Relaxed crystal structures

PtAg (R-3m), relaxed in r2SCAN:
{"group": "R-3m", "cell": {"a": 2.791, "c": 14.241}, "sites": [["Pt", "3a", 0, 0, 0], ["Ag", "3b", 0, 0, 0.5]]}

AgPt3O4 (Pm-3n), relaxed in r2SCAN:
{"group": "Pm-3n", "cell": {"a": 5.759}, "sites": [["Ag", "2a", 0, 0, 0], ["Pt", "6c", 0.25, 0, 0.5], ["O", "8e", 0.25, 0.25, 0.25]]}

Pt5AgP (P4/mmm), relaxed in r2SCAN:
{"group": "P4/mmm", "cell": {"a": 3.92, "c": 7.067}, "sites": [["Pt", "1a", 0, 0, 0], ["Pt", "4i", 0, 0.5, 0.2978], ["Ag", "1c", 0.5, 0.5, 0], ["P", "1b", 0, 0, 0.5]]}

Pt2Ag3 (R-3m), relaxed in r2SCAN:
{"group": "R-3m", "cell": {"a": 2.807, "c": 35.566}, "sites": [["Ag", "3a", 0, 0, 0], ["Ag", "6c", 0, 0, 0.2004], ["Pt", "6c", 0, 0, 0.3997]]}

Pt2Ag3F (P-3m1), relaxed in r2SCAN:
{"group": "P-3m1", "cell": {"a": 2.833, "c": 12.966}, "sites": [["Ag", "1a", 0, 0, 0], ["Pt", "2d", "1/3", "2/3", 0.1806], ["Ag", "2d", "1/3", "2/3", 0.6398], ["F", "1b", 0, 0, 0.5]]}

Pt6Ag9F2 (P-31m), relaxed in r2SCAN:
{"group": "P-31m", "cell": {"a": 4.881, "c": 13.069}, "sites": [["Ag", "1a", 0, 0, 0], ["Ag", "2c", "1/3", "2/3", 0], ["Pt", "6k", 0.3322, 0, 0.1802], ["Ag", "6k", 0.6713, 0, 0.3591], ["F", "2d", "1/3", "2/3", 0.5]]}

PdPt4Ag5F2 (P-3m1), relaxed in r2SCAN:
{"group": "P-3m1", "cell": {"a": 5.646, "c": 12.926}, "sites": [["Ag", "1a", 0, 0, 0], ["Ag", "3e", 0.5, 0, 0], ["Pt", "2d", "1/3", "2/3", 0.8191], ["Pt", "6i", 0.1662, 0.8338, 0.1817], ["Pd", "2d", "1/3", "2/3", 0.3536], ["Ag", "6i", 0.1668, 0.8332, 0.6382], ["F", "1b", 0, 0, 0.5], ["F", "3f", 0.5, 0, 0.5]]}

Pt8Ag14F (P2/m), relaxed in r2SCAN:
{"group": "P2/m", "cell": {"a": 4.886, "b": 2.812, "c": 27.257, "beta": 90.39}, "sites": [["Ag", "1a", 0, 0, 0], ["Ag", "1e", 0.5, 0.5, 0], ["Pt", "2m", 0.3354, 0, 0.0865], ["Pt", "2n", 0.8352, 0.5, 0.0864], ["Ag", "2m", 0.6707, 0, 0.1728], ["Ag", "2n", 0.1704, 0.5, 0.1727], ["Pt", "2m", 0.0061, 0, 0.2592], ["Pt", "2n", 0.5062, 0.5, 0.2592], ["Ag", "2m", 0.3426, 0, 0.346], ["Ag", "2n", 0.8431, 0.5, 0.3455], ["Ag", "2m", 0.674, 0, 0.4326], ["Ag", "2n", 0.1832, 0.5, 0.4326], ["F", "1c", 0, 0, 0.5]]}

Pt4Ag6F (P2/m), relaxed in PBEsol:
{"group": "P2/m", "cell": {"a": 4.829, "b": 2.791, "c": 12.96, "beta": 90.78}, "sites": [["Ag", "1a", 0, 0, 0], ["Ag", "1e", 0.5, 0.5, 0], ["Pt", "2m", 0.3399, 0, 0.18], ["Pt", "2n", 0.8389, 0.5, 0.1799], ["Ag", "2m", 0.6719, 0, 0.3595], ["Ag", "2n", 0.1816, 0.5, 0.359], ["F", "1c", 0, 0, 0.5]]}

Pt2AgHg2 (I4/mmm), relaxed in PBEsol:
{"group": "I4/mmm", "cell": {"a": 2.937, "c": 20.273}, "sites": [["Ag", "2a", 0, 0, 0], ["Pt", "4e", 0, 0, 0.4071], ["Hg", "4e", 0, 0, 0.1888]]}

Pt2AgHg2 (R-3m), relaxed in PBEsol:
{"group": "R-3m", "cell": {"a": 2.847, "c": 37.708}, "sites": [["Ag", "3a", 0, 0, 0], ["Hg", "6c", 0, 0, 0.207], ["Pt", "6c", 0, 0, 0.3942]]}

Pt8Ag14F (R-3m), relaxed in r2SCAN:
{"group": "R-3m", "cell": {"a": 2.822, "c": 159.51}, "sites": [["F", "3a", 0, 0, 0], ["Ag", "6c", 0, 0, 0.3448], ["Ag", "6c", 0, 0, 0.6929], ["Pt", "6c", 0, 0, 0.041], ["Ag", "6c", 0, 0, 0.389], ["Pt", "6c", 0, 0, 0.7371], ["Ag", "6c", 0, 0, 0.0851], ["Pt", "6c", 0, 0, 0.4332], ["Ag", "6c", 0, 0, 0.7812], ["Pt", "6c", 0, 0, 0.1292], ["Ag", "6c", 0, 0, 0.4773], ["Ag", "6c", 0, 0, 0.8257]]}

Pt8Ag14F (P3m1), relaxed in r2SCAN:
{"group": "P3m1", "cell": {"a": 2.819, "c": 53.362}, "sites": [["F", "1a", 0, 0, 0.0002], ["Ag", "1b", "1/3", "2/3", 0.0344], ["Ag", "1c", "2/3", "1/3", 0.0786], ["Pt", "1a", 0, 0, 0.1229], ["Ag", "1b", "1/3", "2/3", 0.1671], ["Pt", "1c", "2/3", "1/3", 0.2112], ["Ag", "1a", 0, 0, 0.2554], ["Pt", "1b", "1/3", "2/3", 0.2995], ["Ag", "1c", "2/3", "1/3", 0.3436], ["Pt", "1a", 0, 0, 0.3878], ["Ag", "1b", "1/3", "2/3", 0.432], ["Ag", "1c", "2/3", "1/3", 0.4773], ["Ag", "1a", 0, 0, 0.5228], ["Ag", "1b", "1/3", "2/3", 0.5681], ["Pt", "1c", "2/3", "1/3", 0.6122], ["Ag", "1a", 0, 0, 0.6564], ["Pt", "1b", "1/3", "2/3", 0.7006], ["Ag", "1c", "2/3", "1/3", 0.7447], ["Pt", "1a", 0, 0, 0.7889], ["Ag", "1b", "1/3", "2/3", 0.833], ["Pt", "1c", "2/3", "1/3", 0.8772], ["Ag", "1a", 0, 0, 0.9214], ["Ag", "1b", "1/3", "2/3", 0.9657]]}

Pt8Ag14F (P2/m), relaxed in PBEsol:
{"group": "P2/m", "cell": {"a": 9.676, "b": 2.791, "c": 26.876, "beta": 93.56}, "sites": [["Pt", "2m", 0.1035, 0, 0.6475], ["Pt", "2m", 0.1515, 0, 0.9128], ["Pt", "2m", 0.3482, 0, 0.0866], ["Pt", "2m", 0.3903, 0, 0.3465], ["Pt", "2n", 0.098, 0.5, 0.0868], ["Pt", "2n", 0.1408, 0.5, 0.3498], ["Pt", "2n", 0.3553, 0.5, 0.6517], ["Pt", "2n", 0.4013, 0.5, 0.913], ["Ag", "1a", 0, 0, 0], ["Ag", "1d", 0.5, 0, 0], ["Ag", "2m", 0.0447, 0, 0.2628], ["Ag", "2m", 0.1958, 0, 0.1736], ["Ag", "2m", 0.2329, 0, 0.4346], ["Ag", "2m", 0.2539, 0, 0.5644], ["Ag", "2m", 0.3028, 0, 0.8255], ["Ag", "2m", 0.4543, 0, 0.7387], ["Ag", "2n", 0.0084, 0.5, 0.5532], ["Ag", "2n", 0.0534, 0.5, 0.8254], ["Ag", "2n", 0.203, 0.5, 0.7367], ["Ag", "2n", 0.2498, 0.5, 0.9998], ["Ag", "2n", 0.2936, 0.5, 0.2607], ["Ag", "2n", 0.4465, 0.5, 0.1735], ["Ag", "2n", 0.4895, 0.5, 0.4305], ["F", "2n", 0.3509, 0.5, 0.4991]]}

Pt8Ag14F (P2/m), relaxed in r2SCAN:
{"group": "P2/m", "cell": {"a": 9.761, "b": 2.812, "c": 27.162, "beta": 93.57}, "sites": [["Pt", "2m", 0.103, 0, 0.6471], ["Pt", "2m", 0.1512, 0, 0.9127], ["Pt", "2m", 0.3484, 0, 0.0866], ["Pt", "2m", 0.3909, 0, 0.3471], ["Pt", "2n", 0.0982, 0.5, 0.0869], ["Pt", "2n", 0.1412, 0.5, 0.3503], ["Pt", "2n", 0.3549, 0.5, 0.6511], ["Pt", "2n", 0.401, 0.5, 0.913], ["Ag", "1a", 0, 0, 0], ["Ag", "1d", 0.5, 0, 0], ["Ag", "2m", 0.0452, 0, 0.2631], ["Ag", "2m", 0.1962, 0, 0.1737], ["Ag", "2m", 0.2331, 0, 0.435], ["Ag", "2m", 0.253, 0, 0.5638], ["Ag", "2m", 0.3026, 0, 0.8254], ["Ag", "2m", 0.4539, 0, 0.7383], ["Ag", "2n", 0.008, 0.5, 0.5527], ["Ag", "2n", 0.0531, 0.5, 0.8252], ["Ag", "2n", 0.2027, 0.5, 0.7362], ["Ag", "2n", 0.2498, 0.5, 0.9998], ["Ag", "2n", 0.2941, 0.5, 0.2611], ["Ag", "2n", 0.4468, 0.5, 0.1736], ["Ag", "2n", 0.4901, 0.5, 0.4311], ["F", "2n", 0.3498, 0.5, 0.4991]]}
